Relaxed structures from a DFT study of As substituting for Si at the Σ5 (001) twist grain boundary in diamond-cubic Si

They can include metastable forms and reference structures, such as a clean host or a free molecule. Learned potentials proposed many of the starting structures, and made any amorphous part.

A periodic cell (AsSi251, charge +1), relaxed in r2SCAN:
252
Lattice="8.6081 8.6081 0 -8.6081 8.6081 0 1.5371 -4.3035 33.903" pbc="T T T"
Si 1.145 3.511 0.177
Si 1.145 12.12 0.178
Si -6.316 10.157 0.418
Si 2.292 10.157 0.418
Si -2.646 10.708 0.688
Si 5.961 10.708 0.688
Si -1.779 5.953 0.91
Si -1.779 14.562 0.91
Si -3.612 7.388 1.306
Si 4.996 7.388 1.306
Si -7.918 8.692 1.304
Si 0.69 8.692 1.303
Si -5.445 5.952 1.697
Si 3.163 5.952 1.696
Si -4.579 10.705 1.921
Si 4.029 10.705 1.921
Si -0.908 1.554 2.188
Si -0.908 10.162 2.188
Si 0.245 3.514 2.427
Si 0.245 12.122 2.429
Si -6.937 7.287 2.923
Si 1.67 7.287 2.922
Si -1.315 5.186 3.046
Si -1.314 13.795 3.045
Si 3.612 4.063 3.056
Si -3.721 8.903 3.139
Si 4.886 8.904 3.139
Si 3.612 12.67 3.058
Si 1.779 3.249 4.25
Si -1.869 9.743 4.281
Si 6.738 9.744 4.28
Si 1.779 11.858 4.253
Si -3.231 4.715 4.361
Si 5.377 4.717 4.358
Si 0.059 6.452 4.38
Si 0.06 15.061 4.38
Si -5.376 8.11 4.459
Si 3.229 8.112 4.458
Si -6.124 9.99 5.634
Si 2.483 9.99 5.636
Si -2.541 2.937 5.69
Si -4.275 6.415 5.688
Si 4.331 6.417 5.685
Si -0.856 8.171 5.68
Si 7.752 8.173 5.679
Si -2.539 11.548 5.687
Si 0.895 4.772 5.775
Si 0.896 13.382 5.777
Si -2.585 7.326 7.038
Si 6.02 7.329 7.034
Si -4.33 10.759 7.012
Si 4.276 10.758 7.017
Si 0.837 0.483 7.056
Si -0.846 3.838 7.07
Si -5.965 5.577 7.094
Si 2.64 5.578 7.09
Si 0.835 9.09 7.058
Si -0.846 12.445 7.07
Si 3.452 3.852 8.426
Si -1.731 5.592 8.383
Si 6.879 5.598 8.375
Si -6.844 7.344 8.385
Si 1.764 7.341 8.385
Si -3.46 9.039 8.392
Si 5.148 9.036 8.397
Si 3.452 12.459 8.431
Si -0.017 2.149 8.481
Si -0.011 10.76 8.483
Si 5.16 4.76 9.748
Si 0.02 6.461 9.709
Si 0.019 15.065 9.705
Si -1.762 1.268 9.805
Si 1.737 3.016 9.803
Si -3.449 4.758 9.757
Si -5.14 8.176 9.794
Si 3.459 8.178 9.798
Si -1.758 9.868 9.801
Si 1.739 11.621 9.81
Si 2.575 1.279 11.147
Si -2.642 3.032 11.097
Si 0.842 4.76 11.12
Si -0.832 8.125 11.136
Si 7.777 8.125 11.127
Si -2.614 11.656 11.084
Si 0.857 13.38 11.117
Si -4.276 6.455 11.175
Si 4.351 6.457 11.175
Si 2.593 9.89 11.156
Si -0.902 3.842 12.418
Si -0.874 12.438 12.417
Si 0.86 0.424 12.514
Si -6.063 5.666 12.504
Si 2.527 5.708 12.484
Si 0.862 9.041 12.508
Si -4.289 10.75 12.455
Si 4.279 10.803 12.508
Si -2.484 7.226 12.551
Si 6.133 7.236 12.559
Si 5.387 9.113 13.737
Si -0.067 2.147 13.794
As 3.23 3.879 13.842
Si -3.223 9.094 13.758
Si -0.049 10.757 13.818
Si 3.232 12.499 13.837
Si -1.788 5.363 13.944
Si 6.84 5.359 13.927
Si -6.74 7.463 13.916
Si 1.875 7.485 13.933
Si -3.615 4.546 15.143
Si -4.895 8.307 15.061
Si 3.734 8.322 15.061
Si 1.242 3.4 15.193
Si 5.044 4.546 15.17
Si 1.318 12.026 15.155
Si -1.666 1.327 15.284
Si -1.657 9.928 15.28
Si -0.27 5.117 15.779
Si -0.252 13.69 15.776
Si 0.902 -1.563 16.007
Si 0.912 7.057 16.02
Si -4.031 6.51 16.281
Si 4.572 6.518 16.283
Si 5.451 2.636 16.514
Si -3.161 2.661 16.507
Si -0.689 -0.087 16.895
Si 3.613 1.208 16.896
Si -0.689 8.525 16.906
Si 3.617 9.829 16.899
Si 1.794 2.651 17.312
Si 1.78 11.261 17.292
Si -5.966 6.503 17.511
Si 2.645 6.507 17.522
Si -2.298 7.064 17.785
Si 6.317 7.055 17.785
Si -1.149 5.104 18.039
Si 7.465 5.094 18.028
Si 0.288 1.312 18.522
Si 0.291 9.929 18.524
Si -2.701 3.424 18.646
Si 5.904 3.426 18.648
Si 2.227 4.547 18.664
Si -5.111 8.304 18.733
Si 3.504 8.314 18.732
Si 2.228 13.149 18.653
Si 0.396 13.964 19.848
Si 0.392 5.361 19.855
Si -3.259 7.474 19.882
Si 5.351 7.474 19.879
Si -1.32 2.157 19.976
Si -4.62 3.889 19.962
Si 3.987 3.887 19.967
Si -1.323 10.764 19.975
Si 1.854 0.498 20.06
Si 1.854 9.106 20.059
Si 1.099 -1.382 21.227
Si 1.101 7.23 21.231
Si 2.948 2.188 21.304
Si -3.928 5.666 21.288
Si 4.682 5.668 21.288
Si -2.25 9.054 21.276
Si 6.36 9.053 21.274
Si 2.95 10.797 21.301
Si -0.48 3.83 21.379
Si -0.481 12.439 21.376
Si -0.553 -0.474 22.635
Si -5.722 6.455 22.612
Si 2.887 6.455 22.613
Si -0.554 8.135 22.636
Si 4.639 1.284 22.66
Si 1.261 3.03 22.713
Si -2.231 4.759 22.659
Si 6.378 4.759 22.659
Si 4.641 9.893 22.657
Si 1.261 11.637 22.71
Si 0.355 1.263 23.989
Si -3.112 3.024 24.006
Si 5.496 3.025 24.007
Si -6.522 4.757 24.047
Si 2.088 4.758 24.049
Si -1.391 6.456 24.037
Si 7.217 6.456 24.037
Si -4.857 8.17 23.997
Si 3.752 8.171 23.997
Si 0.355 9.872 23.989
Si -1.373 2.149 25.348
Si -1.373 10.757 25.348
Si 2.053 0.429 25.388
Si -4.809 3.875 25.406
Si 3.8 3.876 25.407
Si 0.342 5.604 25.376
Si 8.95 5.604 25.376
Si -3.131 7.31 25.359
Si 5.477 7.31 25.359
Si 2.053 9.037 25.387
Si 1.196 -1.3 26.735
Si -2.262 0.428 26.704
Si -0.515 3.875 26.723
Si 8.093 3.875 26.724
Si 1.196 7.308 26.735
Si -2.262 9.036 26.704
Si 2.91 2.155 26.764
Si -3.939 5.601 26.751
Si 4.669 5.602 26.752
Si 2.91 10.763 26.763
Si -0.549 -0.454 28.063
Si 4.65 1.279 28.104
Si 1.182 3.041 28.122
Si -2.214 4.741 28.114
Si 6.395 4.741 28.114
Si -5.679 6.455 28.074
Si 2.929 6.456 28.074
Si -0.549 8.154 28.062
Si 4.649 9.887 28.104
Si 1.182 11.649 28.122
Si 0.276 1.274 29.399
Si 0.276 9.882 29.399
Si 3.769 -0.455 29.452
Si -3.102 3.019 29.452
Si 5.506 3.019 29.452
Si -6.518 4.777 29.475
Si 2.09 4.777 29.475
Si -1.349 6.457 29.498
Si 7.259 6.457 29.498
Si 3.768 8.153 29.452
Si 2.018 0.473 30.732
Si 2.018 9.081 30.733
Si -1.411 2.115 30.809
Si 7.197 2.115 30.809
Si -4.821 3.858 30.833
Si 3.787 3.859 30.833
Si -3.143 7.244 30.823
Si 5.465 7.245 30.823
Si 0.438 -2.923 30.883
Si 0.438 5.685 30.883
Si -2.45 0.416 32.147
Si 2.859 2.148 32.132
Si -0.316 3.806 32.051
Si 8.292 3.806 32.051
Si -2.45 9.024 32.147
Si 2.859 10.756 32.132
Si -3.813 5.437 32.229
Si 4.795 5.437 32.229
Si 1.144 -1.054 32.26
Si 1.144 7.554 32.261
Si -1.965 4.6 33.377
Si 6.643 4.6 33.376
Si -0.69 -0.239 33.454
Si 4.239 0.881 33.462
Si -0.69 8.369 33.454
Si 4.239 9.489 33.462
Si 1.248 2.985 33.586
Si 1.249 11.593 33.586

A periodic cell (AsSi251, charge +1), relaxed in r2SCAN:
252
Lattice="8.6081 8.6081 0 -8.6081 8.6081 0 1.5371 -4.3035 33.903" pbc="T T T"
Si 1.141 3.513 0.182
Si 1.141 12.121 0.183
Si -6.32 10.158 0.422
Si 2.288 10.158 0.422
Si -2.65 10.709 0.693
Si 5.958 10.709 0.692
Si -1.783 5.955 0.914
Si -1.783 14.563 0.915
Si -3.617 7.39 1.311
Si 4.992 7.39 1.311
Si -7.922 8.693 1.308
Si 0.686 8.693 1.308
Si -5.45 5.954 1.702
Si 3.158 5.954 1.701
Si -4.583 10.707 1.925
Si 4.025 10.707 1.925
Si -0.912 1.556 2.193
Si -0.912 10.163 2.195
Si 0.24 3.516 2.433
Si 0.24 12.124 2.433
Si -6.943 7.288 2.927
Si 1.665 7.288 2.927
Si 3.606 4.064 3.062
Si -1.32 5.188 3.05
Si -3.728 8.905 3.144
Si 4.881 8.906 3.143
Si 3.607 12.672 3.062
Si -1.32 13.796 3.051
Si 1.774 3.251 4.257
Si -1.876 9.744 4.287
Si 6.733 9.746 4.286
Si 1.774 11.861 4.257
Si -3.237 4.719 4.365
Si 5.371 4.718 4.364
Si 0.054 6.455 4.385
Si 0.054 15.062 4.386
Si -5.384 8.113 4.464
Si 3.225 8.113 4.463
Si -6.131 9.991 5.641
Si 2.477 9.992 5.64
Si -2.546 2.941 5.695
Si -4.283 6.418 5.692
Si 4.325 6.418 5.691
Si -0.863 8.172 5.686
Si 7.747 8.174 5.685
Si -2.546 11.549 5.694
Si 0.888 4.774 5.781
Si 0.89 13.383 5.782
Si -2.595 7.327 7.044
Si 6.015 7.33 7.04
Si -4.337 10.76 7.02
Si 4.269 10.762 7.02
Si 0.83 0.485 7.063
Si -0.853 3.839 7.077
Si -5.972 5.58 7.1
Si 2.635 5.578 7.096
Si 0.829 9.093 7.062
Si -0.852 12.447 7.075
Si 3.445 3.852 8.434
Si -1.741 5.593 8.388
Si 6.87 5.596 8.382
Si -6.849 7.346 8.392
Si 1.757 7.343 8.388
Si -3.466 9.04 8.401
Si 5.142 9.041 8.398
Si 3.445 12.461 8.438
Si -0.019 2.152 8.489
Si -0.02 10.759 8.488
Si 0.01 6.461 9.71
Si 0.012 15.066 9.71
Si -1.768 1.269 9.809
Si 1.732 3.016 9.816
Si -3.456 4.755 9.768
Si 5.155 4.757 9.758
Si -5.149 8.181 9.803
Si 3.457 8.18 9.795
Si -1.765 9.875 9.81
Si 1.73 11.623 9.815
Si -2.644 3.029 11.109
Si 0.84 4.772 11.121
Si -0.838 8.125 11.138
Si 7.774 8.128 11.133
Si -2.644 11.642 11.1
Si 0.845 13.382 11.123
Si 2.586 1.285 11.163
Si -4.279 6.458 11.18
Si 4.33 6.457 11.17
Si 2.586 9.888 11.156
Si -0.898 3.839 12.422
Si -0.895 12.439 12.415
Si 0.854 0.435 12.516
Si 4.281 2.194 12.513
Si -6.07 5.669 12.506
Si 2.54 5.67 12.496
Si 6.122 7.225 12.548
Si 0.854 9.05 12.514
Si 4.269 10.798 12.515
Si -2.487 7.229 12.559
Si -3.232 9.104 13.741
Si 5.39 9.1 13.737
Si -0.061 2.155 13.813
Si 3.211 3.895 13.837
Si -0.06 10.765 13.819
Si 3.23 12.504 13.839
Si -1.781 5.364 13.944
Si 6.846 5.369 13.936
Si -6.74 7.472 13.914
Si 1.862 7.465 13.912
Si 3.696 8.366 15.045
Si 5.021 4.495 15.102
Si -3.614 4.553 15.14
Si -4.889 8.312 15.059
Si 1.304 3.419 15.16
Si 1.316 12.03 15.153
Si -1.673 1.332 15.277
Si -1.669 9.927 15.275
Si -0.255 5.09 15.775
Si -0.239 13.706 15.768
Si 0.913 -1.552 16.012
Si 0.899 7.051 16.002
Si -4.03 6.515 16.28
As 4.589 6.507 16.274
Si 5.443 2.641 16.521
Si -3.157 2.671 16.505
Si -0.683 -0.073 16.886
Si 3.605 1.211 16.895
Si -0.69 8.528 16.904
Si 3.615 9.851 16.908
Si 1.776 2.648 17.288
Si 1.769 11.272 17.294
Si -5.961 6.511 17.516
Si 2.621 6.526 17.541
Si -2.296 7.063 17.785
Si 6.37 7.057 17.84
Si -1.147 5.102 18.026
Si 7.472 5.067 18.015
Si 0.286 1.32 18.527
Si 0.291 9.929 18.524
Si -2.704 3.43 18.647
Si 5.904 3.416 18.654
Si 2.237 4.532 18.65
Si -5.107 8.313 18.734
Si 3.505 8.331 18.736
Si 2.226 13.157 18.655
Si 0.4 5.365 19.839
Si 0.391 13.97 19.85
Si -3.258 7.477 19.881
Si 5.338 7.475 19.895
Si -1.324 2.162 19.975
Si -4.623 3.893 19.964
Si 3.99 3.886 19.97
Si -1.32 10.761 19.983
Si 1.852 0.498 20.059
Si 1.85 9.112 20.066
Si 1.1 -1.378 21.231
Si 1.101 7.228 21.231
Si 2.947 2.186 21.305
Si -3.926 5.67 21.288
Si 4.676 5.663 21.299
Si -2.251 9.052 21.28
Si 6.36 9.061 21.28
Si 2.951 10.803 21.305
Si -0.472 3.835 21.373
Si -0.483 12.442 21.377
Si -0.554 -0.474 22.638
Si -5.721 6.455 22.614
Si 2.884 6.456 22.62
Si -0.553 8.137 22.638
Si 4.639 1.285 22.662
Si 1.263 3.031 22.714
Si -2.226 4.763 22.655
Si 6.378 4.759 22.665
Si 4.639 9.895 22.662
Si 1.26 11.641 22.712
Si 0.354 1.265 23.991
Si -3.107 3.028 24.006
Si 5.495 3.025 24.011
Si -6.521 4.759 24.05
Si -1.39 6.457 24.038
Si 7.217 6.458 24.041
Si -4.858 8.171 24
Si 3.751 8.173 24.002
Si 0.355 9.873 23.991
Si 2.086 4.758 24.054
Si 2.052 0.429 25.39
Si -1.373 2.15 25.351
Si -4.807 3.877 25.407
Si 3.799 3.877 25.412
Si 0.341 5.605 25.38
Si 8.951 5.604 25.379
Si -3.131 7.311 25.361
Si 5.476 7.311 25.364
Si 2.052 9.039 25.391
Si -1.373 10.758 25.351
Si 1.195 -1.299 26.738
Si -2.262 0.429 26.708
Si -0.516 3.876 26.728
Si 8.092 3.876 26.727
Si 1.195 7.31 26.738
Si -2.263 9.037 26.707
Si 2.909 2.155 26.767
Si -3.939 5.602 26.754
Si 4.668 5.603 26.756
Si 2.911 10.765 26.766
Si -0.55 -0.453 28.066
Si 4.648 1.28 28.107
Si 1.181 3.041 28.126
Si -2.215 4.742 28.118
Si 6.394 4.742 28.118
Si -5.68 6.456 28.077
Si 2.928 6.457 28.078
Si -0.551 8.155 28.066
Si 4.649 9.889 28.108
Si 1.182 11.65 28.125
Si 0.274 1.275 29.403
Si 0.275 9.883 29.402
Si 3.767 -0.454 29.456
Si -3.103 3.02 29.456
Si 5.505 3.02 29.456
Si -6.519 4.778 29.479
Si 2.088 4.778 29.479
Si -1.351 6.458 29.502
Si 7.258 6.458 29.502
Si 3.767 8.155 29.456
Si 2.016 0.473 30.736
Si 2.016 9.082 30.737
Si -1.413 2.115 30.813
Si 7.196 2.115 30.813
Si -4.823 3.859 30.837
Si 3.785 3.859 30.837
Si -3.145 7.245 30.828
Si 5.463 7.245 30.827
Si 0.436 -2.922 30.887
Si 0.436 5.686 30.887
Si 2.857 2.149 32.136
Si -0.318 3.807 32.055
Si 8.29 3.807 32.055
Si 2.857 10.757 32.137
Si -2.453 0.417 32.151
Si -3.816 5.438 32.233
Si 4.792 5.438 32.233
Si -2.452 9.025 32.151
Si 1.141 -1.053 32.265
Si 1.141 7.556 32.265
Si -1.967 4.601 33.381
Si 6.641 4.601 33.381
Si -0.692 -0.238 33.458
Si 4.236 0.882 33.466
Si -0.692 8.37 33.459
Si 4.236 9.49 33.467
Si 1.245 2.986 33.59
Si 1.245 11.594 33.59

A periodic cell (AsSi251, charge +1), relaxed in r2SCAN:
252
Lattice="8.6081 8.6081 0 -8.6081 8.6081 0 1.5371 -4.3035 33.903" pbc="T T T"
Si 1.141 3.515 0.179
Si 1.141 12.123 0.179
Si -6.32 10.16 0.419
Si 2.288 10.16 0.419
Si -2.65 10.711 0.689
Si 5.958 10.711 0.689
Si -1.782 5.957 0.911
Si -1.782 14.565 0.911
Si -3.616 7.392 1.307
Si 4.992 7.391 1.307
Si -7.922 8.695 1.305
Si 0.686 8.695 1.306
Si -5.45 5.955 1.698
Si 3.159 5.955 1.698
Si -4.583 10.708 1.921
Si 4.025 10.708 1.922
Si -0.912 1.557 2.189
Si -0.913 10.165 2.191
Si 0.24 3.517 2.429
Si 0.24 12.125 2.43
Si -6.942 7.289 2.924
Si 1.666 7.289 2.924
Si -1.319 5.189 3.047
Si -1.32 13.798 3.047
Si 3.607 4.065 3.058
Si -3.727 8.907 3.14
Si 4.881 8.906 3.14
Si 3.607 12.673 3.058
Si 1.775 3.252 4.253
Si -1.875 9.747 4.283
Si 6.734 9.746 4.282
Si 1.774 11.86 4.253
Si -3.236 4.719 4.361
Si 5.372 4.719 4.361
Si 0.055 6.455 4.382
Si 0.055 15.063 4.382
Si -5.382 8.114 4.46
Si 3.225 8.113 4.46
Si -6.129 9.992 5.637
Si 2.479 9.992 5.638
Si -2.545 2.942 5.69
Si -4.282 6.419 5.688
Si 4.326 6.418 5.689
Si -0.861 8.174 5.681
Si 7.747 8.174 5.682
Si -2.546 11.55 5.692
Si 0.89 4.775 5.777
Si 0.889 13.382 5.778
Si -2.592 7.331 7.038
Si 6.015 7.33 7.039
Si -4.338 10.763 7.019
Si 4.272 10.761 7.016
Si 0.831 0.485 7.059
Si -0.851 3.84 7.071
Si -5.972 5.579 7.093
Si 2.636 5.579 7.096
Si 0.831 9.093 7.06
Si -0.852 12.448 7.073
Si 3.444 3.854 8.437
Si -1.737 5.597 8.379
Si 6.869 5.596 8.381
Si -6.849 7.344 8.385
Si 1.759 7.344 8.388
Si -3.464 9.043 8.396
Si 5.144 9.041 8.397
Si 3.447 12.462 8.431
Si -0.018 2.153 8.484
Si -0.018 10.76 8.485
Si 0.011 6.46 9.708
Si 0.012 15.069 9.706
Si -1.764 1.27 9.806
Si 1.727 3.019 9.816
Si -3.452 4.758 9.756
Si 5.154 4.759 9.761
Si -5.149 8.181 9.794
Si 3.46 8.18 9.796
Si -1.765 9.878 9.808
Si 1.733 11.624 9.809
Si -2.644 3.034 11.097
Si 0.839 4.777 11.127
Si -0.836 8.128 11.133
Si 7.772 8.127 11.133
Si -2.641 11.644 11.101
Si 0.844 13.381 11.116
Si 2.588 1.283 11.153
Si -4.275 6.46 11.17
Si 4.33 6.458 11.177
Si 2.586 9.89 11.153
Si -0.906 3.841 12.422
Si -0.892 12.449 12.418
Si 0.853 0.446 12.51
Si 4.273 2.199 12.504
Si -6.064 5.667 12.492
Si 2.538 5.673 12.504
Si 0.856 9.045 12.51
Si 4.277 10.799 12.501
Si -2.486 7.229 12.554
Si 6.123 7.233 12.554
Si -3.229 9.112 13.729
Si 5.377 9.108 13.736
Si -0.057 2.164 13.815
Si 3.234 3.898 13.835
Si -0.063 10.761 13.808
Si 3.228 12.499 13.826
Si 6.831 5.367 13.941
Si -6.727 7.475 13.898
Si 1.87 7.477 13.913
Si -1.788 5.368 13.953
Si 1.317 3.43 15.149
Si -3.624 4.535 15.144
Si 4.997 4.555 15.139
Si -4.89 8.331 15.053
Si 3.722 8.316 15.055
Si 1.316 12.025 15.142
Si -1.667 1.326 15.268
Si -1.674 9.933 15.271
Si -0.243 5.102 15.769
Si -0.254 13.676 15.778
Si 0.853 -1.554 15.954
Si 0.909 7.061 16.008
Si -4.007 6.529 16.252
Si 4.576 6.517 16.277
Si -3.161 2.651 16.507
Si 5.454 2.668 16.499
Si -0.698 -0.071 16.907
Si 3.61 1.245 16.882
Si -0.691 8.532 16.89
Si 3.617 9.821 16.895
Si 1.772 2.67 17.289
Si 1.78 11.252 17.273
As -5.975 6.508 17.52
Si 2.644 6.514 17.511
Si -2.286 7.059 17.79
Si 6.308 7.065 17.783
Si -1.135 5.097 18.02
Si 7.455 5.103 18.026
Si 0.29 1.331 18.517
Si 0.286 9.93 18.52
Si -2.693 3.426 18.636
Si 5.903 3.426 18.643
Si 2.226 4.553 18.652
Si 3.501 8.313 18.73
Si -5.081 8.371 18.747
Si 2.199 13.104 18.693
Si 0.393 5.366 19.848
Si -3.251 7.468 19.881
Si 5.349 7.478 19.879
Si 0.372 13.978 19.855
Si -1.323 2.159 19.977
Si -4.602 3.894 19.961
Si 3.985 3.895 19.957
Si -1.323 10.77 19.972
Si 1.837 0.496 20.058
Si 1.851 9.108 20.054
Si 1.099 -1.38 21.237
Si 1.099 7.232 21.227
Si 2.952 2.191 21.294
Si -3.931 5.672 21.295
Si 4.68 5.671 21.285
Si -2.249 9.061 21.274
Si 6.356 9.057 21.274
Si 2.941 10.802 21.295
Si -0.48 3.837 21.373
Si -0.484 12.438 21.381
Si -0.558 -0.466 22.637
Si -5.723 6.459 22.62
Si 2.886 6.46 22.61
Si -0.553 8.137 22.634
Si 4.638 1.287 22.656
Si 1.261 3.032 22.705
Si -2.228 4.763 22.659
Si 6.375 4.765 22.659
Si 4.638 9.901 22.654
Si 1.261 11.643 22.712
Si 0.356 1.268 23.988
Si -3.114 3.03 24.006
Si 5.496 3.028 24.005
Si 2.088 4.76 24.043
Si -1.392 6.461 24.037
Si 7.215 6.461 24.037
Si -4.857 8.177 24
Si 3.749 8.178 23.993
Si 0.353 9.875 23.988
Si -6.523 4.76 24.052
Si -1.375 2.154 25.346
Si -1.374 10.761 25.348
Si 2.052 0.434 25.389
Si -4.81 3.88 25.409
Si 3.799 3.88 25.405
Si 0.342 5.605 25.373
Si 8.948 5.609 25.378
Si -3.131 7.314 25.36
Si 5.474 7.317 25.357
Si 2.052 9.041 25.386
Si 1.194 -1.295 26.736
Si -2.264 0.433 26.704
Si -0.517 3.879 26.723
Si 8.09 3.88 26.724
Si 4.667 5.607 26.75
Si 1.195 7.311 26.733
Si -2.263 9.04 26.704
Si 2.91 2.16 26.764
Si -3.941 5.606 26.753
Si 2.908 10.766 26.764
Si -0.552 -0.449 28.063
Si 4.648 1.284 28.105
Si 1.18 3.045 28.122
Si -2.215 4.745 28.114
Si 6.392 4.746 28.114
Si -5.681 6.46 28.075
Si 2.927 6.459 28.073
Si -0.55 8.157 28.062
Si 4.647 9.891 28.104
Si 1.18 11.653 28.122
Si 0.274 1.278 29.4
Si 0.274 9.885 29.399
Si 3.767 -0.45 29.453
Si -3.104 3.023 29.453
Si 5.504 3.024 29.452
Si -6.52 4.781 29.476
Si 2.088 4.782 29.476
Si -1.351 6.461 29.499
Si 7.257 6.462 29.499
Si 3.767 8.157 29.452
Si 2.015 0.477 30.733
Si 2.015 9.084 30.733
Si -1.413 2.119 30.81
Si 7.195 2.119 30.809
Si -4.823 3.862 30.834
Si 3.785 3.862 30.834
Si -3.145 7.248 30.824
Si 5.462 7.248 30.824
Si 0.435 -2.919 30.884
Si 0.436 5.689 30.884
Si -2.453 0.42 32.148
Si 2.856 2.152 32.133
Si -0.319 3.81 32.052
Si 8.289 3.81 32.051
Si -2.453 9.028 32.147
Si 2.856 10.759 32.133
Si -3.816 5.441 32.23
Si 4.792 5.441 32.23
Si 1.141 -1.05 32.261
Si 1.141 7.558 32.261
Si -1.968 4.603 33.377
Si 6.64 4.603 33.377
Si -0.693 -0.235 33.455
Si 4.236 0.884 33.463
Si -0.693 8.373 33.454
Si 4.235 9.493 33.463
Si 1.245 2.989 33.587
Si 1.245 11.596 33.587
